Relaxed point defects in SiSeS (P21/c)

Each is one defect in a periodic cell, named by the atoms that it adds and removes. Nearby atoms may have rearranged, and its site needn't be the most stable one. Unless it was free, the lattice is the bulk crystal's, which may come from another functional.

Cl in place of one S atom (ClS15Se16Si16, charge -1), loosely relaxed in r2SCAN+rVV10:
48
Lattice="5.0347 -7.6851 5.6134 5.0347 7.6851 5.6134 -3.2261 0 11.9167" pbc="T T T"
Se 1.191 1.256 2.906
Si 4.402 6.626 4.962
Se 3.403 -2.815 5.65
S 3.713 0.908 5.585
Se 3.216 4.802 5.645
S -0.304 -0.9 6.03
Si 3.677 -2.831 7.922
Si 3.5 4.811 7.908
S 2.793 -4.651 8.448
Cl 5.625 -2.67 8.526
Se 6.053 1.05 8.537
Se 2.518 -0.978 8.612
S 2.839 2.888 8.582
S 5.52 4.754 8.611
Se -0.657 0.955 8.969
Si 4.857 2.834 9.274
Si 4.117 -6.075 9.538
Si 2.803 -1.007 10.868
S 8.739 0.826 11.298
Se 5.035 -4.894 11.421
Se 5.212 2.855 11.525
Se 1.685 -2.849 11.58
S 4.815 -0.876 11.588
S 2.078 0.883 11.57
Se 1.648 4.84 11.58
S -1.839 -0.944 11.929
Si 4.012 -6.66 12.324
Si 4.095 1.022 12.259
Si -2.521 0.964 12.662
Si 2.015 -2.841 13.842
Si 1.975 4.864 13.828
Se 7.383 -1.057 14.215
S 1.278 -4.725 14.535
S 4.026 -2.981 14.544
Se 0.884 -0.999 14.545
Se 4.426 1.035 14.52
S 1.279 2.969 14.546
S 4.009 4.755 14.498
Si 3.298 2.88 15.224
Si 3.293 -4.87 15.258
Si 7.779 -0.945 16.49
Si 1.242 -0.97 16.805
S 6.942 0.772 17.435
Se 3.586 -4.857 17.504
S 3.273 -0.782 17.456
Se 3.593 2.935 17.491
Si 2.503 1.068 18.191
Se 5.868 -1.017 20.234

Cl in place of one S atom (ClS15Se16Si16, atomic moments summing to 0.5 μB), loosely relaxed in r2SCAN+rVV10:
48
Lattice="5.0347 -7.6851 5.6134 5.0347 7.6851 5.6134 -3.2261 0 11.9167" pbc="T T T"
Se 1.147 1.164 2.896
Si 4.387 6.654 4.916
S 3.694 0.88 5.593
Se 3.24 4.836 5.649
Se 3.403 -2.856 5.651
S -0.284 -0.91 6.018
Si 3.673 -2.83 7.913
Si 3.585 4.885 7.9
S 2.776 -4.688 8.454
Cl 5.607 -2.715 8.561
Se 2.489 -1.018 8.612
Se 5.997 1.03 8.565
S 2.839 3.005 8.592
S 5.597 4.758 8.604
Se -0.649 0.946 8.985
Si 4.863 2.863 9.277
Si 4.236 -5.87 9.493
Si 2.799 -1.011 10.877
Si 2.742 6.645 10.924
S 8.712 0.858 11.249
Se 5.038 -4.924 11.44
S 2.069 0.886 11.547
Se 5.193 2.87 11.533
Se 1.666 -2.846 11.58
S 4.808 -0.871 11.594
Se 1.631 4.786 11.592
S -1.853 -0.915 11.895
Si 4.079 1.03 12.259
Si 4.015 -6.712 12.361
Si -2.554 0.983 12.596
Si 2.015 -2.849 13.838
Si 1.954 4.845 13.854
Se 7.515 -0.941 14.257
S 1.281 -4.733 14.537
S 4.039 -2.997 14.518
Se 4.404 1.02 14.523
S 3.979 4.746 14.53
Se 0.894 -1.01 14.562
S 1.253 2.956 14.564
Si 3.277 2.857 15.243
Si 3.293 -4.864 15.254
Si 1.241 -0.992 16.822
S 7.002 0.794 17.312
Se 3.59 -4.844 17.509
S 3.26 -0.805 17.496
Se 3.582 2.907 17.505
Si 2.48 1.052 18.213
Se 5.84 -1.013 20.19

Cl in place of one S atom (ClS31Se32Si32, charge +1), relaxed in r2SCAN+rVV10:
96
Lattice="3.2261 7.6851 -11.9167 -3.2261 7.6851 11.9167 10.0694 0 11.2269" pbc="T T T"
S 2.995 6.819 -5.942
Si 2.242 8.682 -5.231
Se 5.698 6.691 -3.303
S 2.194 4.732 -2.967
Se 2.583 8.678 -2.984
S 2.17 12.403 -2.964
Si 1.467 2.837 -2.294
Si 1.442 10.516 -2.268
Si 6.013 6.67 -1.041
S 5.278 8.559 -0.352
Se 8.401 10.538 -0.364
Se 4.902 4.818 -0.331
S 8.025 6.802 -0.332
Se 1.788 2.837 -0.021
S 1.374 6.799 0.023
Se 1.76 10.54 -0.006
S 1.364 14.474 0.016
Si 7.289 8.689 0.354
Si 0.64 1.004 0.647
Si 0.645 8.698 0.716
Si 5.213 4.842 1.933
Si 5.201 12.535 1.933
Se 10.724 6.693 2.316
S 4.487 2.949 2.618
S 7.223 4.718 2.647
Se 4.073 6.677 2.65
Se 7.603 8.671 2.619
S 4.469 10.646 2.622
S 7.213 12.403 2.648
Se 4.085 14.379 2.656
Se 1.005 1.028 2.94
Cl 0.495 4.694 2.996
Se 0.971 8.684 2.973
S 0.568 12.408 2.997
Si 6.497 2.825 3.335
Si 6.479 10.513 3.335
Si -0.235 2.685 3.742
Si -0.163 10.522 3.691
Si 11.047 6.676 4.574
Si 4.393 6.672 4.915
Si 4.398 14.354 4.92
Se 9.931 4.835 5.294
S 10.314 8.572 5.269
Se 9.892 12.514 5.304
S 3.668 0.877 5.603
Se 6.805 2.85 5.599
Se 3.283 4.82 5.63
S 6.405 6.801 5.618
S 3.662 8.561 5.599
Se 6.788 10.54 5.599
Se 3.281 12.508 5.628
S 6.411 14.484 5.627
Se 0.126 2.885 5.949
S -0.246 6.778 6.005
Se 0.159 10.536 5.953
Si 5.682 1.006 6.309
Si 5.675 8.691 6.31
Si -0.956 8.697 6.665
Si 10.25 4.855 7.555
Si 10.22 12.526 7.575
Si 3.589 4.851 7.897
Si 3.592 12.535 7.894
S 9.521 2.963 8.239
Se 9.111 6.694 8.274
S 9.499 10.63 8.253
Se 9.099 14.371 8.276
Se 5.994 0.986 8.574
S 2.856 2.961 8.581
S 5.603 4.715 8.601
Se 2.472 6.693 8.614
Se 5.993 8.671 8.572
S 2.859 10.646 8.583
S 5.604 12.403 8.602
Se -0.644 8.672 8.927
Si 4.87 2.825 9.286
Si 4.872 10.514 9.29
Si 9.445 6.697 10.524
Si 9.414 14.341 10.537
Si 2.788 6.669 10.877
S 8.695 0.881 11.213
Se 8.36 4.782 11.226
S 8.693 8.555 11.239
Se 8.3 12.504 11.255
Se 1.666 4.825 11.586
S 4.802 6.797 11.585
S 2.06 8.561 11.56
Se 5.186 10.537 11.555
Si 4.072 8.691 12.267
Si 8.45 4.857 13.458
Si 8.625 12.535 13.517
S 7.87 2.948 14.202
S 7.893 10.648 14.214
Se 7.534 6.722 14.253
Se 4.391 8.669 14.53
Si 7.808 6.661 16.556
S 7.096 8.57 17.18

P in place of one Si atom (PS16Se16Si15, charge -1), loosely relaxed in r2SCAN+rVV10:
48
Lattice="5.0347 -7.6851 5.6134 5.0347 7.6851 5.6134 -3.2261 0 11.9167" pbc="T T T"
Se 1.222 1.13 3.024
Si 4.37 -1.047 4.902
S 3.598 0.843 5.552
Se 3.325 4.694 5.586
Se 3.334 -2.926 5.661
S -0.176 -0.865 5.953
P 5.321 -6.342 6.479
Si -0.943 1 6.674
Si 3.618 4.824 7.827
Si 3.648 -2.878 7.927
Se 5.964 0.963 8.498
S 2.991 -4.791 8.612
Se 2.448 -1.07 8.616
S 2.864 2.953 8.559
S 5.627 4.687 8.567
S 5.64 -2.905 8.677
Se -0.672 0.953 8.939
Si 4.878 2.808 9.258
Si 5.001 -4.836 9.38
Si 9.056 -0.906 10.519
Si 2.853 6.662 10.833
Si 2.773 -1.053 10.882
S 7.897 0.68 11.005
Se 5.139 2.868 11.526
Se 1.641 -2.887 11.604
S 4.793 -0.907 11.556
S 2.053 0.845 11.551
Se 1.71 4.839 11.557
Se 5.201 -4.809 11.651
S -2.29 -0.559 12.091
Si 4.075 0.992 12.232
Si 1.976 4.88 13.836
Si 1.985 -2.877 13.868
Se 7.615 -0.966 14.176
S 4.004 -2.967 14.547
Se 4.412 1.002 14.496
S 1.28 2.955 14.478
S 1.28 -4.753 14.6
Se 0.828 -1.044 14.555
S 3.991 4.753 14.56
Si 3.279 2.843 15.206
Si 3.307 -4.854 15.314
S 7.134 0.859 17.138
Se 3.765 -4.859 17.512
S 3.155 -0.869 17.498
Se 3.566 2.838 17.467
Si 2.391 1.018 18.17
Se 5.839 -1.004 20.124

P in place of one Si atom (PS32Se32Si31, charge +1), relaxed in r2SCAN+rVV10:
96
Lattice="3.2261 7.6851 -11.9167 -3.2261 7.6851 11.9167 10.0694 0 11.2269" pbc="T T T"
S 2.981 6.792 -5.977
Si 2.252 8.68 -5.288
Se 5.675 6.686 -3.309
Se 2.579 8.689 -3.029
S 2.17 12.418 -2.969
S 2.161 4.705 -2.945
Si 1.429 2.795 -2.363
Si 1.442 10.516 -2.293
Si 5.986 6.67 -1.047
S 5.261 8.563 -0.36
Se 8.4 10.53 -0.362
Se 4.879 4.817 -0.324
S 7.997 6.792 -0.334
Se 1.731 2.808 -0.037
S 1.365 6.802 -0.016
Se 1.766 10.532 -0.034
S 1.365 14.561 0.022
Si 7.273 8.687 0.35
P 0.642 1.017 0.675
Si 0.636 8.691 0.68
Si 5.195 4.853 1.94
Si 5.197 12.534 1.932
Se 10.706 6.686 2.29
S 4.464 2.961 2.625
S 7.208 4.72 2.645
Se 7.59 8.668 2.612
S 4.462 10.647 2.619
S 7.208 12.402 2.638
Se 4.072 6.693 2.651
Se 4.082 14.378 2.658
Se 0.935 1 2.888
Se 0.96 8.669 2.941
S 0.55 4.739 2.952
S 0.568 12.405 2.985
Si 6.479 2.829 3.331
Si 6.475 10.514 3.33
Si -0.202 2.88 3.652
Si -0.161 10.504 3.662
Si 11.032 6.671 4.557
Si 4.387 6.677 4.916
Si 4.395 14.352 4.922
S 10.31 8.568 5.238
Se 9.93 4.818 5.274
S 3.663 0.874 5.604
Se 6.79 2.857 5.596
Se 3.27 4.83 5.627
S 6.4 6.804 5.621
S 3.658 8.567 5.601
Se 6.79 10.542 5.594
Se 3.275 12.507 5.627
S 6.409 14.486 5.626
Se 0.184 2.819 5.888
S -0.242 6.783 5.944
Se 0.153 10.528 5.929
Si 5.679 1.008 6.306
Si 5.671 8.696 6.306
Si -0.964 8.678 6.619
Si 10.219 4.854 7.539
Si 10.235 12.53 7.532
Si 3.582 4.855 7.891
Si 3.582 12.535 7.893
S 9.488 2.941 8.197
Se 9.101 6.693 8.245
S 9.494 10.655 8.231
Se 9.112 14.4 8.24
Se 5.981 0.989 8.575
S 2.848 2.967 8.583
S 5.593 4.722 8.603
Se 2.463 6.698 8.609
Se 5.986 8.675 8.57
S 2.852 10.646 8.581
S 5.594 12.408 8.602
Se -0.636 8.661 8.895
Si 4.86 2.834 9.29
Si 4.866 10.515 9.287
Si 9.421 6.681 10.508
Si 9.404 14.33 10.481
Si 2.777 6.678 10.872
S 8.762 0.913 11.213
Se 8.293 4.834 11.213
S 8.692 8.568 11.2
Se 8.313 12.521 11.239
Se 1.652 4.835 11.583
S 4.788 6.805 11.581
S 2.05 8.572 11.555
Se 5.179 10.543 11.551
Si 4.063 8.698 12.267
Si 8.597 4.871 13.472
Si 8.624 12.536 13.524
S 7.871 2.97 14.172
Se 7.479 6.698 14.209
S 7.895 10.639 14.174
Se 4.375 8.675 14.531
Si 7.812 6.666 16.471
Se 6.695 4.819 17.191
S 7.088 8.559 17.159

P in place of one Si atom (PS32Se32Si31, atomic moments summing to 0.6 μB), relaxed in r2SCAN+rVV10:
96
Lattice="3.2261 7.6851 -11.9167 -3.2261 7.6851 11.9167 10.0694 0 11.2269" pbc="T T T"
S 3.004 6.812 -5.93
Se 3.389 10.561 -5.911
Si 2.268 8.7 -5.241
Se 5.685 6.699 -3.304
S 2.18 4.712 -2.972
Se 2.564 8.677 -2.975
S 2.154 12.432 -2.922
Si 1.438 2.822 -2.293
Si 1.441 10.521 -2.267
Si 6.002 6.678 -1.04
S 5.269 8.568 -0.354
Se 8.39 10.552 -0.363
Se 4.882 4.833 -0.321
S 8.016 6.811 -0.337
Se 1.771 2.837 -0.037
S 1.387 6.804 0.016
Se 1.759 10.535 -0.006
S 1.147 14.7 0.13
Si 7.283 8.701 0.351
Si 0.644 8.688 0.704
P 0.383 1.171 0.796
Si 5.203 4.855 1.942
Si 5.196 12.539 1.94
Se 10.77 6.722 2.297
S 4.473 2.962 2.621
S 7.216 4.726 2.647
Se 7.609 8.679 2.614
S 4.47 10.645 2.623
S 7.209 12.412 2.646
Se 4.072 14.38 2.65
Se 4.083 6.699 2.655
Se 1.104 1.038 3.044
S 0.605 4.743 3.025
Se 0.956 8.667 2.968
S 0.571 12.408 2.99
Si 6.486 2.832 3.328
Si 6.484 10.518 3.33
Si -0.085 2.842 3.737
Si -0.162 10.516 3.673
Si 11.069 6.686 4.568
Si 4.394 6.677 4.919
Si 4.381 14.364 4.914
Se 9.932 4.849 5.277
S 10.332 8.574 5.255
S 3.644 0.885 5.594
Se 6.796 2.851 5.59
Se 3.274 4.835 5.635
S 6.406 6.807 5.626
S 3.661 8.567 5.604
Se 6.798 10.538 5.594
Se 3.265 12.519 5.634
S 6.393 14.496 5.622
Se 0.146 10.528 5.939
S -0.229 6.796 5.975
Si 5.658 1.017 6.306
Si 5.675 8.697 6.311
Si -0.971 8.683 6.657
Si 10.238 4.853 7.543
Si 10.225 12.53 7.552
Si 3.586 4.855 7.899
Si 3.58 12.541 7.898
S 9.499 2.96 8.212
S 9.503 10.636 8.236
Se 9.083 14.375 8.223
Se 9.117 6.692 8.271
Se 5.976 0.987 8.568
S 2.854 2.963 8.579
S 5.599 4.725 8.604
Se 2.463 6.697 8.612
Se 5.987 8.677 8.576
S 2.852 10.649 8.583
S 5.593 12.413 8.607
Se -0.665 8.66 8.924
Si 4.865 2.834 9.289
Si 4.865 10.52 9.29
Si 9.445 6.662 10.534
Si 9.254 14.406 10.494
Si 2.775 6.677 10.876
S 8.404 0.875 11.057
S 8.702 8.549 11.219
Se 8.297 12.486 11.238
Se 8.344 4.809 11.257
Se 1.639 4.844 11.593
S 4.788 6.802 11.584
S 2.046 8.568 11.562
Se 5.182 10.534 11.553
Si 4.059 8.694 12.269
Si 8.67 4.828 13.52
Si 8.63 12.542 13.501
S 7.985 2.916 14.196
Se 7.512 6.653 14.222
S 7.895 10.652 14.189
Se 4.379 8.672 14.531
Si 7.832 6.659 16.484
Se 6.718 4.813 17.199
S 7.093 8.552 17.156

As in place of one Si atom (AsS16Se16Si15, charge -1), loosely relaxed in r2SCAN+rVV10:
48
Lattice="5.0347 -7.6851 5.6134 5.0347 7.6851 5.6134 -3.2261 0 11.9167" pbc="T T T"
Se 1.209 1.122 3.128
Si 4.392 -1.038 4.901
S 3.626 0.847 5.568
Se 3.319 4.676 5.586
Se 3.351 -2.912 5.675
S -0.147 -0.846 5.981
As 5.222 -6.287 6.456
Si -0.922 1.022 6.693
Si 3.641 4.824 7.825
Si 3.672 -2.857 7.942
Se 5.985 0.967 8.495
S 3.014 -4.769 8.629
Se 2.466 -1.046 8.612
S 2.886 2.958 8.568
S 5.654 4.686 8.556
S 5.661 -2.894 8.694
Se -0.648 0.986 8.954
Si 4.902 2.813 9.257
Si 5.025 -4.822 9.426
Si 9.113 -0.96 10.493
Si 2.894 6.677 10.838
Si 2.787 -1.028 10.877
S 7.947 0.644 10.994
Se 5.177 2.875 11.525
Se 1.754 4.845 11.538
Se 1.637 -2.85 11.596
S 4.808 -0.893 11.55
S 2.075 0.87 11.554
Se 5.178 -4.755 11.697
S -2.257 -0.617 12.048
Si 4.098 1.006 12.231
Si 1.996 4.872 13.818
Si 2.003 -2.843 13.856
Se 7.649 -0.962 14.177
S 4.03 -2.906 14.5
Se 4.439 1.014 14.493
S 1.3 2.948 14.466
S 1.328 -4.724 14.595
Se 0.831 -1.024 14.56
S 4.005 4.759 14.557
Si 3.296 2.849 15.203
Si 3.364 -4.791 15.303
S 7.159 0.866 17.141
Se 3.818 -4.755 17.481
S 3.181 -0.866 17.489
Se 3.584 2.848 17.465
Si 2.422 1.019 18.166
Se 5.843 -1.022 20.101

As in place of one Si atom (AsS32Se32Si31, charge +1), relaxed in r2SCAN+rVV10:
96
Lattice="3.2261 7.6851 -11.9167 -3.2261 7.6851 11.9167 10.0694 0 11.2269" pbc="T T T"
S 2.982 6.806 -5.961
Se 3.395 10.532 -5.966
Si 2.242 8.686 -5.261
Se 5.679 6.69 -3.31
S 2.182 4.741 -2.988
Se 2.571 8.679 -3.005
S 2.164 12.411 -2.967
Si 1.464 2.835 -2.373
Si 1.436 10.513 -2.283
Si 5.992 6.675 -1.049
S 5.264 8.564 -0.359
Se 8.4 10.533 -0.36
Se 4.889 4.817 -0.326
S 8.003 6.795 -0.333
Se 1.82 2.933 -0.071
S 1.366 6.804 -0.008
Se 1.756 10.537 -0.023
S 1.365 14.451 -0.012
Si 7.276 8.689 0.353
As 0.682 1.048 0.718
Si 0.632 8.691 0.691
Si 5.199 4.853 1.941
Si 5.194 12.535 1.932
Se 10.72 6.694 2.287
S 4.467 2.963 2.628
S 7.211 4.72 2.648
Se 7.593 8.672 2.615
S 4.461 10.649 2.622
S 7.205 12.407 2.64
Se 4.075 6.693 2.65
Se 4.078 14.381 2.655
S 0.549 4.75 2.98
Se 0.952 8.668 2.951
S 0.561 12.401 2.984
Se 0.959 1.034 3.053
Si 6.482 2.828 3.333
Si 6.474 10.517 3.332
Si -0.209 2.907 3.714
Si -0.169 10.505 3.67
Si 11.037 6.681 4.553
Si 4.39 6.676 4.916
Si 4.394 14.356 4.92
S 10.309 8.574 5.241
Se 9.926 4.833 5.267
Se 9.919 12.499 5.269
S 3.667 0.878 5.607
Se 6.794 2.855 5.598
Se 3.274 4.828 5.629
S 6.402 6.804 5.622
S 3.658 8.566 5.6
Se 6.788 10.542 5.595
Se 3.274 12.512 5.626
S 6.409 14.486 5.623
Se 0.146 10.53 5.935
S -0.247 6.785 5.954
Si 5.682 1.008 6.309
Si 5.671 8.695 6.308
Si -0.969 8.68 6.628
Si 10.226 4.875 7.529
Si 10.228 12.519 7.529
Si 3.584 4.854 7.893
Si 3.582 12.537 7.892
S 9.516 2.962 8.204
S 9.494 10.639 8.227
Se 9.095 14.376 8.232
Se 9.101 6.703 8.251
Se 5.987 0.989 8.577
S 2.852 2.965 8.584
S 5.596 4.722 8.603
Se 2.463 6.697 8.608
Se 5.985 8.674 8.572
S 2.851 10.647 8.579
S 5.594 12.407 8.602
Se -0.632 8.677 8.903
Si 4.864 2.833 9.291
Si 4.864 10.515 9.288
Si 9.422 6.681 10.515
Si 9.391 14.303 10.476
Si 2.777 6.676 10.871
S 8.686 0.87 11.18
Se 8.301 4.83 11.224
S 8.689 8.566 11.209
Se 8.292 12.492 11.236
Se 1.655 4.831 11.583
S 4.787 6.804 11.582
S 2.046 8.567 11.557
Se 5.175 10.54 11.553
Si 4.059 8.696 12.268
Si 8.6 4.874 13.483
Si 8.618 12.53 13.515
S 7.879 2.97 14.185
Se 7.476 6.7 14.215
S 7.885 10.641 14.189
Se 4.374 8.672 14.532
Si 7.807 6.666 16.478
S 7.083 8.557 17.17

As in place of one Si atom (AsS32Se32Si31, atomic moments summing to 0.6 μB), relaxed in r2SCAN+rVV10:
96
Lattice="3.2261 7.6851 -11.9167 -3.2261 7.6851 11.9167 10.0694 0 11.2269" pbc="T T T"
S 3.01 6.807 -5.915
Se 3.362 10.579 -5.854
Si 2.267 8.688 -5.215
Se 5.695 6.696 -3.304
S 2.211 4.759 -3.029
Se 2.562 8.652 -2.95
S 2.152 12.415 -2.914
Si 1.5 2.878 -2.298
Si 1.444 10.505 -2.255
Si 6.015 6.676 -1.04
S 11.51 8.455 -0.861
S 5.281 8.563 -0.351
Se 8.394 10.55 -0.363
Se 4.898 4.828 -0.323
S 8.029 6.806 -0.335
Se 1.883 2.945 -0.061
S 1.385 6.799 0.033
Se 1.754 10.531 0.007
S 1.154 14.615 0.074
Si 7.295 8.695 0.353
Si 0.642 8.683 0.721
As 0.368 1.217 0.803
Si 5.209 4.852 1.943
Si 5.196 12.533 1.939
Se 10.78 6.707 2.299
S 4.481 2.959 2.624
S 7.222 4.724 2.648
Se 7.615 8.676 2.616
S 4.473 10.638 2.624
S 7.209 12.408 2.646
Se 4.069 14.374 2.647
Se 4.085 6.694 2.655
Se 0.954 8.654 2.985
S 0.572 12.391 2.987
S 0.596 4.745 3.056
Se 1.068 1.041 3.152
Si 6.495 2.829 3.328
Si 6.486 10.514 3.332
Si -0.164 10.506 3.683
Si -0.104 2.86 3.797
Si 11.078 6.677 4.569
Si 4.398 6.673 4.919
Si 4.385 14.358 4.911
Se 9.926 4.851 5.281
S 10.34 8.563 5.26
Se 9.946 12.487 5.283
S 3.652 0.879 5.595
Se 6.804 2.845 5.591
Se 3.281 4.829 5.638
S 6.411 6.803 5.628
S 3.666 8.562 5.604
Se 6.801 10.534 5.596
Se 3.269 12.515 5.635
S 6.397 14.49 5.617
Se 0.148 10.522 5.944
S -0.239 6.795 6
Si 5.665 1.011 6.302
Si 5.679 8.693 6.313
Si -0.977 8.687 6.674
Si 10.25 4.877 7.543
Si 10.223 12.507 7.555
Si 3.592 4.851 7.902
Si 3.586 12.536 7.898
S 9.51 10.608 8.236
Se 9.068 14.338 8.221
S 9.543 2.986 8.251
Se 9.113 6.699 8.288
Se 5.976 0.979 8.563
S 2.858 2.96 8.583
S 5.607 4.718 8.606
Se 2.47 6.694 8.612
Se 5.993 8.673 8.577
S 2.856 10.644 8.582
S 5.598 12.407 8.605
Se -0.647 8.684 8.934
Si 4.871 2.828 9.289
Si 4.869 10.515 9.29
Si 9.248 14.349 10.495
Si 9.443 6.659 10.55
Si 2.781 6.671 10.877
S 8.698 8.543 11.241
Se 8.295 12.424 11.242
Se 8.346 4.801 11.277
Se 1.644 4.838 11.593
S 4.794 6.796 11.585
S 2.051 8.561 11.562
Se 5.186 10.528 11.554
Si 4.063 8.688 12.268
Si 8.665 4.835 13.541
Si 8.629 12.519 13.498
S 7.978 2.923 14.222
Se 7.512 6.663 14.24
S 7.889 10.64 14.213
Se 4.383 8.667 14.532
Si 7.824 6.66 16.504
S 7.084 8.551 17.18

Br in place of one Se atom (BrS16Se15Si16, charge -1), relaxed in r2SCAN+rVV10:
48
Lattice="5.0347 -7.6851 5.6134 5.0347 7.6851 5.6134 -3.2261 0 11.9167" pbc="T T T"
Br 0.901 1.018 2.86
Si 4.348 -0.994 4.854
Se 3.23 -2.867 5.481
S 3.622 0.883 5.581
Se 3.291 4.786 5.631
S -0.21 -0.786 5.958
Si 5.635 1.001 6.298
Si 3.544 -2.742 7.709
Si 3.577 4.83 7.905
S 5.546 -2.882 8.467
Se 2.533 -0.897 8.581
Se 5.979 0.984 8.557
S 2.839 2.946 8.595
S 5.582 4.702 8.619
S 2.74 -4.477 8.698
Se -0.684 0.989 8.911
Si 4.853 2.806 9.312
Si 4.166 -3.534 10.043
Si 3.169 -1.471 10.764
Si 2.822 6.736 10.864
S 8.725 0.834 11.222
S 2.211 0.52 11.513
Se 5.3 -4.805 11.59
Se 5.158 2.827 11.563
Se 1.703 4.884 11.571
Se 1.496 -2.925 11.679
S 5.078 -0.887 11.683
S -1.841 -0.942 11.874
Si 4.059 -6.58 12.261
Si 4.115 0.9 12.257
Si -2.547 0.94 12.58
Si 2.012 4.833 13.835
Si 1.89 -2.867 13.872
Se 7.534 -0.978 14.216
Se 0.827 -0.963 14.528
Se 4.428 0.975 14.542
S 1.291 2.925 14.475
S 4.016 4.706 14.549
S 1.199 -4.758 14.623
S 3.907 -2.959 14.604
Si 3.293 2.799 15.223
Si 3.228 -4.867 15.269
Si 1.17 6.628 16.815
S 7.1 0.949 17.13
Se 3.591 -4.885 17.526
S 3.128 -0.883 17.506
Se 3.545 2.832 17.5
Se 5.879 -1.036 20.168

Br in place of one Se atom (BrS16Se15Si16, atomic moments summing to 0.6 μB), relaxed in r2SCAN+rVV10:
48
Lattice="5.0347 -7.6851 5.6134 5.0347 7.6851 5.6134 -3.2261 0 11.9167" pbc="T T T"
Br 1.212 0.809 2.771
Si 4.393 -1.016 4.938
Se 3.218 -2.83 5.623
S 3.668 0.888 5.602
Se 3.269 4.808 5.616
S -0.186 -0.778 5.916
Si 3.413 -2.773 7.899
Si 3.607 4.873 7.877
S 5.382 -3.116 8.633
Se 2.477 -0.827 8.619
Se 6.018 1.013 8.569
S 2.866 2.989 8.573
S 5.617 4.738 8.587
S 2.399 -4.477 8.651
Se -0.665 0.956 8.955
Si 4.882 2.849 9.275
Si 4.384 -4.848 9.461
Si 2.832 6.715 10.845
Si 2.783 -0.958 10.876
S 8.829 0.828 11.23
Se 5.218 2.857 11.532
Se 1.744 4.84 11.541
Se 1.665 -2.793 11.623
S 4.805 -0.863 11.569
S 2.074 0.928 11.595
Se 5.038 -4.713 11.671
S -1.782 -1.015 11.759
Si 4.051 -6.633 12.315
Si 4.096 1.026 12.273
Si -2.417 0.872 12.484
Si 2.009 4.846 13.807
Si 2.041 -2.813 13.878
Se 7.561 -0.936 14.192
S 1.295 -4.709 14.541
Se 4.402 0.978 14.538
S 1.28 2.957 14.5
S 4.017 4.719 14.526
S 4.039 -2.953 14.63
Se 0.916 -0.99 14.586
Si 3.287 2.83 15.227
Si 3.299 -4.857 15.265
Si 1.194 6.607 16.774
S 7.076 0.873 17.195
Se 3.631 -4.877 17.527
Se 3.582 2.851 17.493
S 3.174 -0.894 17.578
Si 2.457 1.017 18.225
Se 5.858 -1.034 20.139

Br in place of one Se atom (BrS32Se31Si32, charge +1), relaxed in r2SCAN+rVV10:
96
Lattice="3.2261 7.6851 -11.9167 -3.2261 7.6851 11.9167 10.0694 0 11.2269" pbc="T T T"
S 2.996 6.804 -5.976
Se 3.441 10.498 -5.936
Si 2.246 8.657 -5.237
Se 5.688 6.69 -3.308
S 2.184 4.758 -2.976
Se 2.585 8.662 -2.989
S 2.186 12.394 -2.977
Si 1.472 2.856 -2.332
Si 1.449 10.509 -2.279
Si 6.004 6.674 -1.046
S 5.273 8.564 -0.359
Se 8.403 10.537 -0.361
Se 4.892 4.824 -0.329
S 8.015 6.799 -0.332
Se 1.792 2.865 -0.033
S 1.364 6.793 0.016
Se 1.762 10.528 -0.019
S 1.368 14.465 0.014
Si 7.284 8.69 0.352
Si 0.653 1.015 0.486
Si 0.637 8.689 0.704
Si 5.2 4.855 1.935
Si 5.192 12.533 1.93
Se 10.734 6.707 2.296
S 4.467 2.962 2.62
S 7.211 4.718 2.646
Se 4.074 6.694 2.649
Se 7.599 8.672 2.615
S 4.463 10.644 2.621
S 7.203 12.408 2.641
Se 4.077 14.38 2.655
Br 0.906 1.078 2.888
S 0.559 4.751 3
Se 0.961 8.672 2.964
S 0.566 12.404 2.977
Si 6.482 2.827 3.33
Si 6.475 10.515 3.33
Si -0.162 10.513 3.676
Si -0.26 2.996 3.804
Si 11.04 6.676 4.559
Si 4.392 6.678 4.913
Si 4.393 14.35 4.919
Se 9.917 4.841 5.277
S 10.32 8.575 5.258
S 3.657 0.873 5.597
Se 6.788 2.853 5.594
Se 3.278 4.83 5.631
S 6.403 6.802 5.62
S 3.662 8.567 5.599
Se 6.789 10.54 5.594
Se 3.278 12.506 5.63
S 6.405 14.488 5.624
Se 0.155 10.54 5.937
S -0.242 6.799 5.972
Si 5.672 1.009 6.305
Si 5.674 8.693 6.309
Si -0.964 8.698 6.643
Si 10.234 4.877 7.542
Si 10.243 12.523 7.544
Si 3.589 4.857 7.896
Si 3.587 12.533 7.896
S 9.523 2.972 8.223
S 9.508 10.639 8.238
Se 9.102 6.703 8.269
Se 9.112 14.366 8.262
Se 5.984 0.987 8.569
S 2.856 2.969 8.587
S 5.602 4.721 8.602
Se 2.47 6.7 8.609
Se 5.988 8.67 8.573
S 2.855 10.644 8.584
S 5.599 12.402 8.603
Se -0.631 8.696 8.911
Si 4.87 2.831 9.289
Si 4.868 10.512 9.29
Si 9.425 6.681 10.529
Si 9.403 14.316 10.514
Si 2.781 6.675 10.873
S 8.697 0.883 11.184
Se 8.306 4.817 11.237
S 8.69 8.562 11.226
Se 8.291 12.5 11.25
Se 1.658 4.831 11.583
S 4.793 6.801 11.583
S 2.051 8.566 11.559
Se 5.178 10.538 11.556
Si 4.063 8.693 12.268
Si 8.596 4.883 13.485
Si 8.62 12.533 13.518
S 7.873 2.972 14.226
Se 7.484 6.704 14.226
S 7.889 10.648 14.205
Se 4.376 8.671 14.532
Si 7.814 6.677 16.499
Se 6.693 4.828 17.197
S 7.089 8.571 17.173
